Relaxed structures from a DFT study of (3-aminopropyl)triethoxysilane adsorbed on Mo(110), with half a layer of O in threefold hollows (2×1)

They can include metastable forms and reference structures, such as a clean host or a free molecule. Learned potentials proposed many of the starting structures, and made any amorphous part.

A slab (C9H23Mo104NO16Si), relaxed in r2SCAN+rVV10 with the first 52 atoms held:
154
Lattice="13.7045 0 0 -5.4097 13.2607 0 0 0 32" pbc="T T F"
Mo 2.164 0.51 5
Mo 9.016 0.51 5
Mo -0.361 1.53 5
Mo 6.492 1.53 5
Mo 3.967 2.55 5
Mo 10.819 2.55 5
Mo 1.443 3.57 5
Mo 8.295 3.57 5
Mo -1.082 4.59 5
Mo 5.77 4.59 5
Mo 3.246 5.61 5
Mo 10.098 5.61 5
Mo 0.721 6.63 5
Mo 7.574 6.63 5
Mo -1.803 7.65 5
Mo 5.049 7.65 5
Mo 2.525 8.671 5
Mo 9.377 8.671 5
Mo 0 9.691 5
Mo 6.852 9.691 5
Mo -2.525 10.711 5
Mo 4.328 10.711 5
Mo 1.803 11.731 5
Mo 8.655 11.731 5
Mo -0.721 12.751 5
Mo 6.131 12.751 5
Mo 0 0 7.223
Mo 6.852 0 7.223
Mo 4.328 1.02 7.223
Mo 11.18 1.02 7.223
Mo 1.803 2.04 7.223
Mo 8.655 2.04 7.223
Mo -0.721 3.06 7.223
Mo 6.131 3.06 7.223
Mo 3.606 4.08 7.223
Mo 10.459 4.08 7.223
Mo 1.082 5.1 7.223
Mo 7.934 5.1 7.223
Mo -1.443 6.12 7.223
Mo 5.41 6.12 7.223
Mo 2.885 7.14 7.223
Mo 9.737 7.14 7.223
Mo 0.361 8.161 7.223
Mo 7.213 8.161 7.223
Mo -2.164 9.181 7.223
Mo 4.688 9.181 7.223
Mo 2.164 10.201 7.223
Mo 9.016 10.201 7.223
Mo -0.361 11.221 7.223
Mo 6.492 11.221 7.223
Mo -2.885 12.241 7.223
Mo 3.967 12.241 7.223
Mo 2.186 0.514 9.432
Mo -0.336 1.536 9.433
Mo 10.844 2.553 9.436
Mo 8.321 3.575 9.432
Mo 5.803 4.582 9.422
Mo 3.27 5.613 9.426
Mo 0.745 6.637 9.428
Mo -1.781 7.658 9.432
Mo 9.403 8.677 9.427
Mo 6.854 9.686 9.447
Mo 4.351 10.705 9.44
Mo 1.825 11.733 9.426
Mo -0.7 12.756 9.43
Mo 9.028 0.513 9.481
Mo 6.505 1.526 9.484
Mo 3.978 2.551 9.483
Mo 1.455 3.573 9.482
Mo -1.07 4.594 9.485
Mo 10.111 5.613 9.487
Mo 7.588 6.63 9.479
Mo 5.061 7.636 9.483
Mo 2.557 8.668 9.492
Mo 0.013 9.693 9.485
Mo -2.511 10.712 9.484
Mo 8.664 11.729 9.483
Mo 6.142 12.752 9.482
Mo 0.14 0.037 11.635
Mo 11.322 1.057 11.637
Mo 8.787 2.076 11.637
Mo 6.266 3.091 11.631
Mo 3.743 4.104 11.62
Mo 1.222 5.134 11.627
Mo -1.302 6.154 11.637
Mo 9.869 7.172 11.635
Mo 7.35 8.189 11.607
Mo 2.312 10.238 11.621
Mo -0.23 11.255 11.629
Mo -2.751 12.27 11.636
Mo 6.81 0.01 11.694
Mo 4.291 1.026 11.694
Mo 1.766 2.05 11.697
Mo -0.754 3.073 11.699
Mo 10.423 4.089 11.702
Mo 7.901 5.105 11.693
Mo 5.37 6.131 11.676
Mo 2.863 7.151 11.685
Mo 0.331 8.171 11.694
Mo -2.197 9.189 11.698
Mo 8.984 10.207 11.691
Mo 6.472 11.254 11.666
Mo 3.933 12.277 11.671
Mo 4.795 9.286 11.806
O 8.468 0.467 12.814
O 5.95 1.481 12.812
O 3.426 2.495 12.812
O 0.902 3.525 12.817
O -1.619 4.545 12.817
O 9.56 5.566 12.814
O 7.025 6.568 12.801
O 1.976 8.619 12.816
O -0.535 9.648 12.816
O -3.066 10.659 12.817
O 8.108 11.675 12.814
O 5.571 12.687 12.824
O 4.482 7.491 12.861
N 5.019 9.823 14.016
H 4.966 10.823 14.205
H 6.504 8.353 14.269
H 2.089 11.456 14.337
H 4.146 9.443 14.408
H 2.507 6.49 14.554
H 6.985 9.998 14.707
H 2.689 3.986 14.791
C 6.177 9.265 14.773
H 0.829 9.386 14.984
H 1.034 5.774 15.218
H 0.621 11.85 15.238
C 1.599 11.37 15.315
C 2.094 5.956 15.424
H 4.971 7.095 15.447
C 2.827 4.653 15.645
O 2.751 9.308 15.728
C 1.451 9.921 15.706
H 3.897 4.823 15.782
H 2.203 11.919 16.041
C 5.866 8.916 16.223
C 4.917 7.703 16.359
H 2.441 4.151 16.534
O 2.164 6.785 16.586
Si 3.14 8.083 16.743
H 6.825 8.687 16.694
H 0.994 9.835 16.697
H 5.475 9.798 16.742
H 5.266 7.05 17.165
O 2.91 8.623 18.261
H 3.72 6.091 18.998
H 1.567 7.319 19.133
C 2.501 7.832 19.377
C 3.561 6.831 19.785
H 4.508 7.334 19.99
H 2.303 8.533 20.191
H 3.253 6.299 20.687

A slab (C9H23Mo104NO16Si), relaxed in r2SCAN+rVV10 with the first 52 atoms held:
154
Lattice="13.7045 0 0 -5.4097 13.2607 0 0 0 32" pbc="T T F"
Mo 2.164 0.51 5
Mo 9.016 0.51 5
Mo -0.361 1.53 5
Mo 6.492 1.53 5
Mo 3.967 2.55 5
Mo 10.819 2.55 5
Mo 1.443 3.57 5
Mo 8.295 3.57 5
Mo -1.082 4.59 5
Mo 5.77 4.59 5
Mo 3.246 5.61 5
Mo 10.098 5.61 5
Mo 0.721 6.63 5
Mo 7.574 6.63 5
Mo -1.803 7.65 5
Mo 5.049 7.65 5
Mo 2.525 8.671 5
Mo 9.377 8.671 5
Mo 0 9.691 5
Mo 6.852 9.691 5
Mo -2.525 10.711 5
Mo 4.328 10.711 5
Mo 1.803 11.731 5
Mo 8.655 11.731 5
Mo -0.721 12.751 5
Mo 6.131 12.751 5
Mo 0 0 7.223
Mo 6.852 0 7.223
Mo 4.328 1.02 7.223
Mo 11.18 1.02 7.223
Mo 1.803 2.04 7.223
Mo 8.655 2.04 7.223
Mo -0.721 3.06 7.223
Mo 6.131 3.06 7.223
Mo 3.606 4.08 7.223
Mo 10.459 4.08 7.223
Mo 1.082 5.1 7.223
Mo 7.934 5.1 7.223
Mo -1.443 6.12 7.223
Mo 5.41 6.12 7.223
Mo 2.885 7.14 7.223
Mo 9.737 7.14 7.223
Mo 0.361 8.161 7.223
Mo 7.213 8.161 7.223
Mo -2.164 9.181 7.223
Mo 4.688 9.181 7.223
Mo 2.164 10.201 7.223
Mo 9.016 10.201 7.223
Mo -0.361 11.221 7.223
Mo 6.492 11.221 7.223
Mo -2.885 12.241 7.223
Mo 3.967 12.241 7.223
Mo 2.186 0.516 9.433
Mo -0.339 1.534 9.433
Mo 10.844 2.557 9.434
Mo 8.321 3.573 9.437
Mo 5.799 4.595 9.43
Mo 3.279 5.602 9.417
Mo 0.745 6.631 9.423
Mo -1.781 7.658 9.426
Mo 9.399 8.678 9.432
Mo 6.877 9.697 9.428
Mo 4.33 10.706 9.445
Mo 1.827 11.725 9.442
Mo -0.7 12.755 9.427
Mo 9.027 0.51 9.484
Mo 6.504 1.532 9.483
Mo 3.981 2.547 9.484
Mo 1.455 3.57 9.483
Mo -1.069 4.593 9.483
Mo 10.112 5.614 9.486
Mo 7.588 6.633 9.487
Mo 5.065 7.65 9.478
Mo 2.536 8.658 9.479
Mo 0.03 9.687 9.489
Mo -2.511 10.713 9.486
Mo 8.669 11.732 9.485
Mo 6.14 12.75 9.482
Mo 0.135 0.03 11.637
Mo 11.319 1.056 11.637
Mo 8.798 2.074 11.64
Mo 6.263 3.095 11.637
Mo 3.748 4.107 11.624
Mo 1.22 5.116 11.614
Mo -1.304 6.153 11.627
Mo 9.876 7.174 11.635
Mo 7.346 8.192 11.635
Mo 4.818 9.212 11.613
Mo -0.22 11.263 11.618
Mo -2.754 12.275 11.636
Mo 6.815 0.034 11.68
Mo 4.287 1.03 11.7
Mo 1.768 2.047 11.699
Mo -0.758 3.071 11.701
Mo 10.426 4.093 11.701
Mo 7.9 5.11 11.703
Mo 5.38 6.125 11.688
Mo 2.851 7.139 11.662
Mo 0.335 8.169 11.678
Mo -2.193 9.193 11.693
Mo 8.982 10.209 11.698
Mo 6.458 11.227 11.69
Mo 3.943 12.275 11.669
Mo 2.271 10.304 11.803
O 8.456 0.444 12.83
O 5.947 1.493 12.819
O 3.425 2.503 12.817
O 0.902 3.52 12.817
O -1.623 4.545 12.82
O 9.561 5.566 12.82
O 7.033 6.585 12.817
O 4.501 7.593 12.795
O 1.959 8.491 12.832
O -0.538 9.65 12.812
O -3.06 10.664 12.816
O 8.113 11.679 12.816
O 5.582 12.693 12.814
H -0.282 7.148 14.091
N 2.377 10.758 14.058
H 4.448 10.68 14.345
H 2.273 11.746 14.284
H 2.438 6.107 14.415
H 1.537 10.275 14.389
H 3.598 9.138 14.532
H 4.903 5.931 14.846
H -2.024 8.807 14.835
C 3.56 10.201 14.769
H 4.103 4.343 14.924
H -2.579 7.125 15.008
C -0.454 7.378 15.161
C 4.187 5.323 15.402
C 2.841 6.003 15.437
C -1.865 7.869 15.37
O 0.485 8.376 15.545
H -0.279 6.447 15.712
H 2.118 5.404 16.008
O 2.972 7.303 16.011
C 3.555 10.404 16.278
H 4.573 5.178 16.413
H -2.051 8.042 16.432
H 3.683 11.469 16.502
Si 1.709 8.158 16.603
H 4.451 9.9 16.65
H 1.464 10.531 16.873
C 2.322 9.865 17.02
O 1.047 7.348 17.859
H 2.521 9.9 18.096
H 0.862 4.747 18.452
H 2.771 6.357 18.458
C 1.79 6.647 18.855
C 1.012 5.427 19.291
H 0.034 5.718 19.676
H 1.96 7.318 19.704
H 1.55 4.894 20.077

A slab (C9H23Mo104NO16Si), relaxed in r2SCAN+rVV10 with the first 52 atoms held:
154
Lattice="13.7045 0 0 -5.4097 13.2607 0 0 0 32" pbc="T T F"
Mo 2.164 0.51 5
Mo 9.016 0.51 5
Mo -0.361 1.53 5
Mo 6.492 1.53 5
Mo 3.967 2.55 5
Mo 10.819 2.55 5
Mo 1.443 3.57 5
Mo 8.295 3.57 5
Mo -1.082 4.59 5
Mo 5.77 4.59 5
Mo 3.246 5.61 5
Mo 10.098 5.61 5
Mo 0.721 6.63 5
Mo 7.574 6.63 5
Mo -1.803 7.65 5
Mo 5.049 7.65 5
Mo 2.525 8.671 5
Mo 9.377 8.671 5
Mo 0 9.691 5
Mo 6.852 9.691 5
Mo -2.525 10.711 5
Mo 4.328 10.711 5
Mo 1.803 11.731 5
Mo 8.655 11.731 5
Mo -0.721 12.751 5
Mo 6.131 12.751 5
Mo 0 0 7.223
Mo 6.852 0 7.223
Mo 4.328 1.02 7.223
Mo 11.18 1.02 7.223
Mo 1.803 2.04 7.223
Mo 8.655 2.04 7.223
Mo -0.721 3.06 7.223
Mo 6.131 3.06 7.223
Mo 3.606 4.08 7.223
Mo 10.459 4.08 7.223
Mo 1.082 5.1 7.223
Mo 7.934 5.1 7.223
Mo -1.443 6.12 7.223
Mo 5.41 6.12 7.223
Mo 2.885 7.14 7.223
Mo 9.737 7.14 7.223
Mo 0.361 8.161 7.223
Mo 7.213 8.161 7.223
Mo -2.164 9.181 7.223
Mo 4.688 9.181 7.223
Mo 2.164 10.201 7.223
Mo 9.016 10.201 7.223
Mo -0.361 11.221 7.223
Mo 6.492 11.221 7.223
Mo -2.885 12.241 7.223
Mo 3.967 12.241 7.223
Mo 2.196 0.501 9.419
Mo -0.337 1.531 9.424
Mo 10.842 2.558 9.427
Mo 8.318 3.579 9.433
Mo 5.795 4.596 9.429
Mo 3.247 5.606 9.445
Mo 0.745 6.624 9.441
Mo -1.782 7.656 9.425
Mo 9.399 8.676 9.432
Mo 6.873 9.695 9.433
Mo 4.352 10.717 9.434
Mo 1.829 11.733 9.437
Mo -0.693 12.756 9.431
Mo 9.029 0.514 9.486
Mo 6.506 1.533 9.487
Mo 3.983 2.55 9.478
Mo 1.455 3.557 9.479
Mo -1.052 4.587 9.488
Mo 10.111 5.613 9.486
Mo 7.587 6.632 9.485
Mo 5.057 7.65 9.483
Mo 2.536 8.671 9.484
Mo 0.012 9.693 9.483
Mo -2.511 10.708 9.485
Mo 8.667 11.73 9.483
Mo 6.143 12.753 9.483
Mo 0.136 0.018 11.616
Mo 11.318 1.053 11.629
Mo 8.795 2.074 11.636
Mo 6.265 3.093 11.634
Mo 3.734 4.112 11.615
Mo -1.302 6.164 11.615
Mo 9.869 7.174 11.635
Mo 7.348 8.19 11.636
Mo 4.827 9.217 11.637
Mo 2.306 10.234 11.64
Mo -0.229 11.257 11.638
Mo -2.745 12.27 11.628
Mo 6.818 0.01 11.702
Mo 4.297 1.027 11.69
Mo 1.769 2.04 11.663
Mo -0.748 3.069 11.679
Mo 10.43 4.093 11.695
Mo 7.901 5.11 11.699
Mo 5.375 6.127 11.691
Mo 2.862 7.174 11.668
Mo 0.323 8.194 11.678
Mo -2.205 9.191 11.7
Mo 8.98 10.208 11.698
Mo 6.454 11.23 11.7
Mo 3.934 12.253 11.7
Mo 1.191 5.199 11.803
O 8.479 0.466 12.819
O 5.952 1.486 12.815
O 3.421 2.496 12.797
O 0.875 3.388 12.835
O -1.619 4.555 12.81
O 9.563 5.566 12.816
O 7.031 6.58 12.816
O 4.5 7.593 12.815
O 1.963 8.603 12.83
O -0.545 9.652 12.817
O -3.066 10.665 12.817
O 8.114 11.678 12.816
O 5.591 12.707 12.819
N 1.285 5.67 14.048
H 1.224 6.668 14.244
H 12.378 2.284 14.262
H 3.348 5.388 14.319
H 0.421 5.232 14.383
H 0.865 1.124 14.662
H 2.333 4 14.722
H 2.62 0.999 14.835
C 2.419 5.083 14.814
H 10.672 4.027 14.896
H -3.82 12.843 15.149
H 10.081 2.374 15.18
C 1.666 0.668 15.252
C 12.212 2.587 15.309
C 10.814 3.124 15.493
O -0.517 3.583 15.62
H 12.367 1.693 15.925
C 2.466 5.514 16.274
H 2.721 6.579 16.324
H 10.638 3.366 16.542
C 1.56 1.082 16.704
H 3.3 4.972 16.727
O 1.695 2.499 16.842
H 0.397 5.955 16.802
Si 0.447 3.549 16.938
H 0.608 0.748 17.137
C 1.186 5.246 17.08
H 2.364 0.628 17.289
H 1.389 5.447 18.137
O -0.539 3.124 18.172
H 12.471 0.887 19.443
H 0.885 2.213 19.376
C -0.089 2.709 19.46
C 12.592 1.776 20.064
H 11.625 2.273 20.143
H 0.042 3.595 20.092
H 12.904 1.462 21.061

A slab (C9H23Mo104NO16Si), relaxed in r2SCAN+rVV10 with the first 52 atoms held:
154
Lattice="13.7045 0 0 -5.4097 13.2607 0 0 0 32" pbc="T T F"
Mo 2.164 0.51 5
Mo 9.016 0.51 5
Mo -0.361 1.53 5
Mo 6.492 1.53 5
Mo 3.967 2.55 5
Mo 10.819 2.55 5
Mo 1.443 3.57 5
Mo 8.295 3.57 5
Mo -1.082 4.59 5
Mo 5.77 4.59 5
Mo 3.246 5.61 5
Mo 10.098 5.61 5
Mo 0.721 6.63 5
Mo 7.574 6.63 5
Mo -1.803 7.65 5
Mo 5.049 7.65 5
Mo 2.525 8.671 5
Mo 9.377 8.671 5
Mo 0 9.691 5
Mo 6.852 9.691 5
Mo -2.525 10.711 5
Mo 4.328 10.711 5
Mo 1.803 11.731 5
Mo 8.655 11.731 5
Mo -0.721 12.751 5
Mo 6.131 12.751 5
Mo 0 0 7.223
Mo 6.852 0 7.223
Mo 4.328 1.02 7.223
Mo 11.18 1.02 7.223
Mo 1.803 2.04 7.223
Mo 8.655 2.04 7.223
Mo -0.721 3.06 7.223
Mo 6.131 3.06 7.223
Mo 3.606 4.08 7.223
Mo 10.459 4.08 7.223
Mo 1.082 5.1 7.223
Mo 7.934 5.1 7.223
Mo -1.443 6.12 7.223
Mo 5.41 6.12 7.223
Mo 2.885 7.14 7.223
Mo 9.737 7.14 7.223
Mo 0.361 8.161 7.223
Mo 7.213 8.161 7.223
Mo -2.164 9.181 7.223
Mo 4.688 9.181 7.223
Mo 2.164 10.201 7.223
Mo 9.016 10.201 7.223
Mo -0.361 11.221 7.223
Mo 6.492 11.221 7.223
Mo -2.885 12.241 7.223
Mo 3.967 12.241 7.223
Mo 2.186 0.514 9.43
Mo -0.337 1.536 9.431
Mo 10.842 2.553 9.434
Mo 8.321 3.575 9.431
Mo 5.798 4.582 9.424
Mo 3.269 5.61 9.429
Mo 0.744 6.638 9.429
Mo -1.778 7.659 9.433
Mo 9.402 8.677 9.427
Mo 6.857 9.688 9.441
Mo 4.352 10.704 9.441
Mo 1.824 11.735 9.425
Mo -0.698 12.756 9.432
Mo 9.027 0.511 9.482
Mo 6.504 1.528 9.485
Mo 3.979 2.552 9.49
Mo 1.457 3.573 9.482
Mo -1.07 4.594 9.483
Mo 10.112 5.613 9.485
Mo 7.588 6.629 9.475
Mo 5.061 7.636 9.478
Mo 2.554 8.667 9.493
Mo 0.015 9.693 9.488
Mo -2.51 10.712 9.485
Mo 8.665 11.73 9.482
Mo 6.142 12.752 9.482
Mo 0.138 0.035 11.633
Mo 11.319 1.051 11.638
Mo 8.787 2.075 11.636
Mo 6.268 3.093 11.63
Mo 3.736 4.11 11.645
Mo 1.218 5.139 11.628
Mo -1.305 6.157 11.636
Mo 9.874 7.176 11.63
Mo 7.344 8.197 11.608
Mo 2.299 10.242 11.618
Mo -0.227 11.254 11.636
Mo -2.75 12.269 11.634
Mo 6.81 0.012 11.7
Mo 4.29 1.027 11.698
Mo 1.766 2.044 11.688
Mo -0.76 3.069 11.69
Mo 10.424 4.088 11.699
Mo 7.904 5.108 11.686
Mo 5.372 6.128 11.669
Mo 2.856 7.153 11.683
Mo 0.333 8.173 11.703
Mo -2.195 9.191 11.699
Mo 8.982 10.208 11.694
Mo 6.473 11.254 11.669
Mo 3.928 12.272 11.676
Mo 4.811 9.279 11.781
O 8.47 0.471 12.818
O 5.949 1.483 12.816
O 3.419 2.489 12.818
O 0.891 3.507 12.802
O -1.62 4.544 12.816
O 9.562 5.57 12.809
O 7.036 6.584 12.784
O 4.476 7.476 12.839
O 1.99 8.63 12.835
O -0.535 9.647 12.819
O -3.065 10.661 12.817
O 8.109 11.677 12.816
O 5.567 12.68 12.829
N 4.848 9.77 14.02
H 6.496 4.302 14.193
H 3.905 9.445 14.236
H 4.863 10.765 14.236
H 1.018 5.932 14.354
H 6.096 8.119 14.435
H 2.043 3.656 14.788
C 5.804 9.053 14.914
O 3.441 5.113 15.022
H 6.689 9.686 15.009
H 8.545 5.43 15.105
C 6.588 4.561 15.263
H 8.542 3.691 15.431
C 2.21 4.505 15.447
C 1.065 5.488 15.356
H 3.329 8.011 15.37
H 0.111 4.989 15.54
O 5.962 5.827 15.467
C 8.042 4.636 15.658
H 6.061 3.777 15.82
Si 4.432 5.942 16.018
H 1.178 6.307 16.072
C 4.013 7.755 16.189
C 5.183 8.752 16.272
H 2.324 4.133 16.469
H 8.142 4.832 16.727
H 4.847 9.692 16.727
H 5.973 8.36 16.918
H 3.401 7.84 17.094
O 4.287 5.195 17.473
H 6.096 5.577 18.403
C 5.021 5.606 18.621
H 4.764 6.643 18.875
H 4.954 3.659 19.527
C 4.69 4.687 19.774
H 3.622 4.724 19.995
H 5.24 4.983 20.669

A slab (C9H23Mo104NO16Si), relaxed in r2SCAN+rVV10 with the first 52 atoms held:
154
Lattice="13.7045 0 0 -5.4097 13.2607 0 0 0 32" pbc="T T F"
Mo 2.164 0.51 5
Mo 9.016 0.51 5
Mo -0.361 1.53 5
Mo 6.492 1.53 5
Mo 3.967 2.55 5
Mo 10.819 2.55 5
Mo 1.443 3.57 5
Mo 8.295 3.57 5
Mo -1.082 4.59 5
Mo 5.77 4.59 5
Mo 3.246 5.61 5
Mo 10.098 5.61 5
Mo 0.721 6.63 5
Mo 7.574 6.63 5
Mo -1.803 7.65 5
Mo 5.049 7.65 5
Mo 2.525 8.671 5
Mo 9.377 8.671 5
Mo 0 9.691 5
Mo 6.852 9.691 5
Mo -2.525 10.711 5
Mo 4.328 10.711 5
Mo 1.803 11.731 5
Mo 8.655 11.731 5
Mo -0.721 12.751 5
Mo 6.131 12.751 5
Mo 0 0 7.223
Mo 6.852 0 7.223
Mo 4.328 1.02 7.223
Mo 11.18 1.02 7.223
Mo 1.803 2.04 7.223
Mo 8.655 2.04 7.223
Mo -0.721 3.06 7.223
Mo 6.131 3.06 7.223
Mo 3.606 4.08 7.223
Mo 10.459 4.08 7.223
Mo 1.082 5.1 7.223
Mo 7.934 5.1 7.223
Mo -1.443 6.12 7.223
Mo 5.41 6.12 7.223
Mo 2.885 7.14 7.223
Mo 9.737 7.14 7.223
Mo 0.361 8.161 7.223
Mo 7.213 8.161 7.223
Mo -2.164 9.181 7.223
Mo 4.688 9.181 7.223
Mo 2.164 10.201 7.223
Mo 9.016 10.201 7.223
Mo -0.361 11.221 7.223
Mo 6.492 11.221 7.223
Mo -2.885 12.241 7.223
Mo 3.967 12.241 7.223
Mo 2.192 0.507 9.439
Mo -0.341 1.533 9.426
Mo 10.84 2.553 9.431
Mo 8.318 3.575 9.429
Mo 5.798 4.594 9.429
Mo 3.274 5.615 9.424
Mo 0.751 6.627 9.418
Mo -1.778 7.648 9.418
Mo 9.399 8.678 9.425
Mo 6.876 9.7 9.431
Mo 4.353 10.718 9.427
Mo 1.813 11.732 9.442
Mo 9.025 0.509 9.483
Mo 6.496 1.525 9.489
Mo 3.978 2.546 9.48
Mo 1.453 3.567 9.476
Mo -1.072 4.588 9.48
Mo 10.108 5.611 9.48
Mo 7.587 6.634 9.482
Mo 5.064 7.655 9.483
Mo 2.541 8.671 9.475
Mo 0.015 9.689 9.486
Mo -2.498 10.709 9.504
Mo 8.684 11.733 9.494
Mo -0.708 12.743 9.467
Mo 6.146 12.753 9.487
Mo 0.131 0.031 11.62
Mo 11.31 1.05 11.637
Mo 8.791 2.08 11.631
Mo 6.274 3.106 11.63
Mo 3.742 4.137 11.616
Mo 1.219 5.133 11.625
Mo -1.308 6.136 11.618
Mo 9.872 7.166 11.624
Mo 7.356 8.194 11.633
Mo 4.826 9.213 11.637
Mo 2.306 10.224 11.607
Mo 6.821 0.018 11.697
Mo 4.295 1.046 11.702
Mo 1.765 2.073 11.664
Mo -0.761 3.068 11.692
Mo 10.42 4.088 11.697
Mo 7.9 5.114 11.698
Mo 5.38 6.138 11.697
Mo 2.858 7.146 11.687
Mo 0.33 8.148 11.666
Mo -2.204 9.177 11.668
Mo 8.988 10.207 11.691
Mo 6.46 11.229 11.698
Mo -0.23 11.278 11.738
Mo 3.937 12.249 11.688
Mo -2.765 12.31 11.724
O 8.479 0.467 12.811
O 5.949 1.488 12.816
O 3.413 2.54 12.79
O 0.893 3.528 12.81
O -1.624 4.537 12.813
O 9.561 5.561 12.816
O 7.038 6.585 12.819
O 4.512 7.607 12.818
O 1.977 8.606 12.8
O -0.566 9.529 12.808
O -3.066 10.604 12.828
O 8.114 11.677 12.82
O 5.589 12.698 12.819
H 1.553 1.168 13.93
O -2.309 13.092 14.109
H 1.17 10.109 14.236
O -0.023 11.791 14.182
H 2.637 12.201 14.513
H 4.504 2.372 14.672
H -1.803 9.498 14.739
C 2.081 0.675 14.755
C 0.932 10.929 14.907
H 9.482 10.082 14.989
H -4.802 12.381 14.99
Si -1.247 12.351 15.174
H 2.589 1.451 15.332
H 5.766 3.382 15.348
C 2.169 11.671 15.343
H 6.473 1.098 15.405
C 5.008 2.623 15.604
H 9.806 8.445 15.577
C -4.323 13.16 15.582
C -2.22 9.767 15.711
H 2.888 10.942 15.725
C -3.707 9.506 15.757
H 0.412 10.493 15.765
H 0.318 0.599 15.919
O -1.934 11.142 15.997
C 5.725 1.396 16.145
H 3.475 3.874 16.123
H 1.965 12.393 16.134
C 4.793 0.226 16.496
N 3.989 3.106 16.538
H -1.706 9.177 16.477
H -3.864 12.706 16.461
H 9.586 9.77 16.733
H 6.279 1.682 17.047
H 3.936 0.605 17.063
H -0.109 12.803 17.187
H 4.424 3.472 17.378

A slab (Mo104O13), relaxed in r2SCAN+rVV10 with the first 52 atoms held:
117
Lattice="13.7045 0 0 -5.4097 13.2607 0 0 0 25" pbc="T T F"
Mo 2.164 0.51 5
Mo 9.016 0.51 5
Mo -0.361 1.53 5
Mo 6.492 1.53 5
Mo 3.967 2.55 5
Mo 10.819 2.55 5
Mo 1.443 3.57 5
Mo 8.295 3.57 5
Mo -1.082 4.59 5
Mo 5.77 4.59 5
Mo 3.246 5.61 5
Mo 10.098 5.61 5
Mo 0.721 6.63 5
Mo 7.574 6.63 5
Mo -1.803 7.65 5
Mo 5.049 7.65 5
Mo 2.525 8.671 5
Mo 9.377 8.671 5
Mo 0 9.691 5
Mo 6.852 9.691 5
Mo -2.525 10.711 5
Mo 4.328 10.711 5
Mo 1.803 11.731 5
Mo 8.655 11.731 5
Mo -0.721 12.751 5
Mo 6.131 12.751 5
Mo 0 0 7.223
Mo 6.852 0 7.223
Mo 4.328 1.02 7.223
Mo 11.18 1.02 7.223
Mo 1.803 2.04 7.223
Mo 8.655 2.04 7.223
Mo -0.721 3.06 7.223
Mo 6.131 3.06 7.223
Mo 3.606 4.08 7.223
Mo 10.459 4.08 7.223
Mo 1.082 5.1 7.223
Mo 7.934 5.1 7.223
Mo -1.443 6.12 7.223
Mo 5.41 6.12 7.223
Mo 2.885 7.14 7.223
Mo 9.737 7.14 7.223
Mo 0.361 8.161 7.223
Mo 7.213 8.161 7.223
Mo -2.164 9.181 7.223
Mo 4.688 9.181 7.223
Mo 2.164 10.201 7.223
Mo 9.016 10.201 7.223
Mo -0.361 11.221 7.223
Mo 6.492 11.221 7.223
Mo -2.885 12.241 7.223
Mo 3.967 12.241 7.223
Mo 2.187 0.515 9.433
Mo -0.337 1.536 9.432
Mo 10.843 2.555 9.432
Mo 8.318 3.575 9.432
Mo 5.794 4.595 9.432
Mo 3.27 5.615 9.432
Mo 0.745 6.635 9.432
Mo -1.78 7.655 9.432
Mo 9.4 8.676 9.432
Mo 6.875 9.696 9.433
Mo 4.352 10.717 9.431
Mo 1.827 11.735 9.433
Mo -0.698 12.756 9.432
Mo 9.029 0.511 9.484
Mo 6.504 1.53 9.485
Mo 3.979 2.55 9.485
Mo 1.455 3.57 9.485
Mo -1.07 4.591 9.485
Mo 10.11 5.611 9.485
Mo 7.585 6.631 9.484
Mo 5.061 7.651 9.486
Mo 2.537 8.671 9.484
Mo 0.012 9.691 9.485
Mo -2.513 10.711 9.485
Mo 8.667 11.732 9.485
Mo 6.144 12.752 9.485
Mo 0.133 0.028 11.633
Mo 11.314 1.048 11.634
Mo 8.789 2.068 11.633
Mo 6.265 3.088 11.633
Mo 3.741 4.109 11.633
Mo 1.216 5.128 11.633
Mo -1.307 6.148 11.633
Mo 9.869 7.168 11.635
Mo 7.348 8.188 11.633
Mo 4.82 9.21 11.635
Mo 2.301 10.229 11.632
Mo -0.229 11.249 11.634
Mo -2.75 12.267 11.633
Mo 6.816 0.004 11.698
Mo 4.292 1.024 11.698
Mo 1.767 2.043 11.699
Mo -0.757 3.065 11.698
Mo 10.423 4.084 11.698
Mo 7.899 5.105 11.698
Mo 5.374 6.125 11.699
Mo 2.85 7.146 11.697
Mo 0.325 8.165 11.698
Mo -2.2 9.184 11.698
Mo 8.98 10.204 11.698
Mo 6.454 11.225 11.699
Mo 3.933 12.246 11.698
O 8.478 0.458 12.81
O 5.954 1.476 12.81
O 3.43 2.497 12.81
O 0.906 3.517 12.81
O -1.619 4.537 12.81
O 9.562 5.557 12.811
O 7.036 6.577 12.81
O 4.513 7.6 12.811
O 1.986 8.616 12.81
O -0.537 9.639 12.81
O -3.063 10.656 12.81
O 8.118 11.678 12.809
O 5.594 12.698 12.812

The free adsorbate (C9H23NO3Si), relaxed in r2SCAN+rVV10:
37
C9H23NO3Si
N 1.721 2.382 -0.906
C 2.819 1.427 -1.001
C 2.705 0.164 -0.146
C 1.531 -0.758 -0.509
Si -0.189 -0.217 -0.053
O -0.211 0.734 1.275
C -0.625 0.346 2.584
C 0.427 -0.496 3.273
O -0.82 0.594 -1.33
C -2.097 1.238 -1.255
C -1.933 2.728 -1.053
O -1.16 -1.485 0.324
C -1.787 -2.352 -0.615
C -0.882 -3.498 -1.015
H 0.88 1.998 -1.321
H 1.499 2.564 0.067
H 2.92 1.144 -2.054
H 3.746 1.943 -0.731
H 3.642 -0.396 -0.241
H 2.626 0.459 0.907
H 1.669 -1.719 0
H 1.557 -0.987 -1.582
H -0.802 1.271 3.139
H -1.57 -0.201 2.523
H 1.375 0.042 3.328
H 0.586 -1.43 2.731
H 0.112 -0.743 4.289
H -2.691 0.802 -0.443
H -2.616 1.027 -2.194
H -1.341 3.161 -1.86
H -1.429 2.93 -0.107
H -2.908 3.218 -1.039
H -2.692 -2.733 -0.136
H -2.095 -1.782 -1.5
H 0.002 -3.136 -1.542
H -1.413 -4.186 -1.676
H -0.555 -4.051 -0.134
